Relaxed surfaces of TiCoSb (F-43m)

Miller indices refer to the conventional cell with roughly a = 5.9 Å. A slab's termination, or an adsorbate's site, needn't be the most stable one. Unless it was free, the lattice is the bulk crystal's, which may come from another functional.

A (111) slab (5 Co, 5 Sb and 5 Ti atoms), relaxed in r2SCAN with the first 7 atoms held:
15
Lattice="4.1387 0 0 -2.0694 3.5842 0 0 0 29.9066" pbc="T T F"
Co 0 0 11.574
Ti 0 2.389 12.419
Sb 0 0 14.108
Co 0 2.389 14.953
Ti 2.069 1.195 15.798
Sb 0 2.389 17.488
Co 2.069 1.195 18.333
Sb 0 2.389 7.457
Co 2.069 1.195 8.221
Ti 0 0 9.025
Sb 2.069 1.195 10.739
Ti 0 0 19.178
Sb 2.069 1.195 20.883
Co 0 0 21.703
Ti 0 2.389 22.444

A (110) slab (8 Co, 8 Sb and 8 Ti atoms), relaxed in r2SCAN:
24
Lattice="4.1387 0 0 0 5.853 0 0 0 29.1855" pbc="T T F"
Sb 0 3.059 7.146
Ti 0 0.094 7.525
Co 2.069 1.505 7.552
Ti 2.069 2.856 9.346
Co 0 4.415 9.395
Sb 2.069 5.794 9.483
Co 2.069 1.431 11.512
Sb 0 2.907 11.463
Ti 0 5.837 11.512
Ti 2.069 2.894 13.547
Co 0 4.36 13.55
Sb 2.069 5.819 13.574
Co 2.069 1.433 15.636
Sb 0 2.893 15.612
Ti 0 5.821 15.639
Ti 2.069 2.91 17.674
Co 0 4.357 17.673
Sb 2.069 5.834 17.722
Sb 0 2.867 19.702
Co 2.069 1.489 19.791
Ti 0 5.782 19.839
Co 0 4.432 21.633
Ti 2.069 3.021 21.66
Sb 2.069 0.133 22.039

A (100) slab (10 Co, 10 Sb and 10 Ti atoms), relaxed in r2SCAN:
30
Lattice="5.853 0 0 0 5.853 0 0 0 29.3325" pbc="T T F"
Co 1.463 4.39 7.688
Sb 3.063 0.136 8.691
Sb 5.717 2.79 8.691
Ti 2.803 3.05 8.918
Ti 0.124 5.729 8.918
Co 1.463 1.463 10.297
Co 4.39 4.39 10.297
Ti 0.007 2.934 11.698
Ti 2.919 5.846 11.698
Sb 5.848 0.005 11.769
Sb 2.931 2.922 11.769
Co 4.39 1.463 13.201
Co 1.463 4.39 13.203
Ti 0.002 0 14.666
Sb 2.928 0 14.666
Ti 2.925 2.927 14.666
Sb 5.851 2.927 14.666
Co 1.463 1.463 16.13
Co 4.39 4.39 16.132
Ti 2.919 0.007 17.634
Ti 0.007 2.919 17.634
Sb 2.931 2.931 17.563
Sb 5.848 5.848 17.563
Co 4.39 1.463 19.035
Co 1.463 4.39 19.035
Ti 0.124 0.124 20.415
Ti 2.803 2.803 20.415
Sb 5.717 3.063 20.641
Sb 3.063 5.717 20.641
Co 1.463 1.463 21.645

A (331) slab (10 Co, 10 Sb and 10 Ti atoms), relaxed in r2SCAN with the first 12 atoms held:
30
Lattice="4.1387 0 0 2.0694 9.0201 0 0 0 27.4563" pbc="T T F"
Sb 4.139 3.798 11.378
Co 2.069 2.374 11.714
Ti 4.139 0.949 12.05
Sb 2.069 7.121 12.721
Co 4.139 5.697 13.057
Ti 2.069 4.273 13.392
Sb 2.069 1.424 14.064
Co 0 0 14.4
Ti 4.139 7.596 14.735
Sb 4.139 4.747 15.407
Co 2.069 3.323 15.742
Ti 4.139 1.899 16.078
Sb 4.139 2.737 7.4
Co 2.07 1.426 7.841
Ti 2.069 8.978 8.175
Sb 2.069 6.179 8.558
Co 4.139 4.708 9.016
Ti 2.069 3.331 9.322
Sb 2.069 0.455 10.1
Co 2.069 8.08 10.354
Ti 4.139 6.603 10.651
Sb 2.069 8.058 16.764
Co 4.139 6.675 17.107
Ti 2.069 5.193 17.47
Sb 2.069 2.302 18.048
Co 4.139 0.966 18.411
Ti 4.139 8.534 18.743
Co 2.069 4.235 19.573
Sb 4.139 5.818 19.603
Ti 4.139 2.935 19.857

A (210) slab (20 Co, 20 Sb and 20 Ti atoms), relaxed in r2SCAN:
60
Lattice="5.853 0 0 0 13.0877 0 0 0 27.7877" pbc="T T F"
Co 4.311 1.808 7.597
Sb 2.643 12.99 7.78
Sb 5.724 6.561 7.872
Ti 5.613 0.148 8.242
Ti 2.846 6.649 8.222
Co 1.536 4.767 8.771
Co 4.314 11.221 8.823
Sb 0.084 2.763 9.241
Sb 2.884 9.208 9.229
Ti 3.004 2.519 9.344
Ti 5.834 9.098 9.358
Co 1.427 0.686 9.992
Co 4.376 7.234 9.997
Ti 0.097 5.282 10.576
Ti 2.999 11.818 10.557
Sb 3.029 5.208 10.668
Sb 0.064 11.753 10.656
Co 4.44 3.254 11.279
Co 1.466 9.785 11.267
Ti 0.023 1.323 11.9
Sb 2.952 1.303 11.944
Ti 2.95 7.867 11.925
Sb 0.029 7.844 11.954
Co 1.519 5.897 12.582
Co 4.426 12.434 12.593
Sb 0.049 3.932 13.228
Ti 2.972 3.922 13.243
Ti 0.027 10.472 13.248
Sb 2.954 10.471 13.226
Co 1.497 1.964 13.895
Co 4.423 8.506 13.892
Ti 0.046 6.549 14.545
Ti 2.953 13.086 14.539
Sb 0.027 -0.001 14.562
Sb 2.976 6.538 14.56
Co 4.446 4.573 15.206
Co 1.5 11.124 15.195
Sb 2.956 2.626 15.834
Sb 0.026 9.167 15.843
Ti 0.024 2.603 15.863
Ti 2.95 9.147 15.888
Co 4.392 0.685 16.521
Co 1.513 7.216 16.509
Sb 0.102 5.262 17.12
Sb 2.991 11.805 17.131
Ti 3.024 5.188 17.212
Ti 0.073 11.74 17.231
Co 1.449 3.236 17.791
Co 4.354 9.785 17.796
Ti 2.908 1.372 18.43
Ti 0.077 7.951 18.443
Sb 3.01 7.707 18.547
Sb 5.81 1.262 18.558
Co 4.462 5.703 19.017
Co 1.387 12.337 18.964
Ti 2.687 10.322 19.546
Ti 5.773 3.821 19.565
Sb 2.798 3.909 19.916
Sb 5.569 10.568 20.007
Co 1.385 8.662 20.191
